Relaxed surfaces of YSbSe3 (Pnma)

Miller indices refer to the conventional cell with roughly a = 10.2 Å, b = 4.1 Å, c = 14.0 Å. A slab's termination, or an adsorbate's site, needn't be the most stable one. Unless it was free, the lattice is the bulk crystal's, which may come from another functional.

A (001) slab (4 Sb, 12 Se and 4 Y atoms), relaxed in r2SCAN+rVV10:
20
Lattice="4.0445 0 0 0 10.5007 0 0 0 27.7452" pbc="T T F"
Se 3.033 7.089 7.574
Sb 1.011 5.698 8.714
Se 1.011 10.438 8.745
Y 3.033 8.897 9.847
Se 3.033 3.639 10.186
Y 1.011 1.668 10.898
Se 1.011 7.008 10.947
Se 3.033 0.141 12.099
Sb 3.033 4.758 12.669
Se 1.011 3.168 13.429
Se 1.011 8.418 14.316
Sb 3.033 10.008 15.076
Se 3.033 5.392 15.646
Se 1.011 1.758 16.798
Y 1.011 6.918 16.847
Se 3.033 8.889 17.559
Y 3.033 3.647 17.898
Sb 1.011 0.448 19.032
Se 1.011 5.188 19
Se 3.033 1.839 20.171

A (001) slab with H added as an adsorbate (1 H, 8 Sb, 24 Se and 8 Y atoms), relaxed in r2SCAN+rVV10 with the first 20 atoms held:
41
Lattice="8.089 0 0 0 10.5007 0 0 0 27.7452" pbc="T T F"
Se 3.033 7.089 6.324
Se 7.078 7.089 6.324
Sb 1.011 5.698 7.464
Sb 5.056 5.698 7.464
Se 1.011 10.438 7.495
Se 5.056 10.438 7.495
Y 3.033 8.897 8.597
Y 7.078 8.897 8.597
Se 3.033 3.639 8.936
Se 7.078 3.639 8.936
Y 1.011 1.668 9.648
Y 5.056 1.668 9.648
Se 1.011 7.008 9.697
Se 5.056 7.008 9.697
Se 3.033 0.141 10.849
Se 7.078 0.141 10.849
Sb 3.033 4.758 11.419
Sb 7.078 4.758 11.419
Se 1.011 3.168 12.179
Se 5.056 3.168 12.179
Se 5.055 8.241 13.022
Se 1 8.411 12.974
Sb 3.102 9.848 13.698
Sb 6.996 9.856 13.703
Se 2.993 5.325 14.514
Se 7.123 5.316 14.535
Y 1.012 7.087 15.457
Se 5.051 1.725 15.638
Se 0.997 1.819 15.619
Y 5.054 6.888 15.646
Se 3.053 8.882 16.305
Se 7.049 8.883 16.304
Y 3.108 3.534 16.686
Y 6.978 3.529 16.707
Se 0.999 5.246 17.74
Sb 1.003 0.441 17.802
Se 5.039 5.162 17.837
Sb 5.04 0.465 17.891
Se 2.985 1.815 19
Se 7.106 1.805 19.009
H 1.067 5.532 19.171

A (001) slab with H added as an adsorbate (1 H, 8 Sb, 24 Se and 8 Y atoms, net moment 1 μB), relaxed in r2SCAN+rVV10 with the first 20 atoms held:
41
Lattice="8.089 0 0 0 10.5007 0 0 0 27.7452" pbc="T T F"
Se 3.033 7.089 6.324
Se 7.078 7.089 6.324
Sb 1.011 5.698 7.464
Sb 5.056 5.698 7.464
Se 1.011 10.438 7.495
Se 5.056 10.438 7.495
Y 3.033 8.897 8.597
Y 7.078 8.897 8.597
Se 3.033 3.639 8.936
Se 7.078 3.639 8.936
Y 1.011 1.668 9.648
Y 5.056 1.668 9.648
Se 1.011 7.008 9.697
Se 5.056 7.008 9.697
Se 3.033 0.141 10.849
Se 7.078 0.141 10.849
Sb 3.033 4.758 11.419
Sb 7.078 4.758 11.419
Se 1.011 3.168 12.179
Se 5.056 3.168 12.179
Se 1.005 8.392 13.062
Se 5.05 8.391 13.109
Sb 3.01 10 13.823
Sb 7.088 10 13.823
Se 3.04 5.377 14.372
Se 7.054 5.377 14.373
Se 1.004 1.793 15.291
Se 5.049 1.65 15.516
Y 1.002 6.858 15.583
Y 5.047 6.869 15.622
Se 2.994 8.846 16.328
Se 7.1 8.846 16.326
Y 3.012 3.555 16.562
Y 7.085 3.555 16.562
Sb 1.004 0.263 17.734
Se 1.004 5.091 17.701
Se 5.048 5.055 17.712
Sb 5.048 0.346 17.759
Se 2.975 1.706 18.843
Se 7.122 1.706 18.842
H 1.006 9.523 18.974
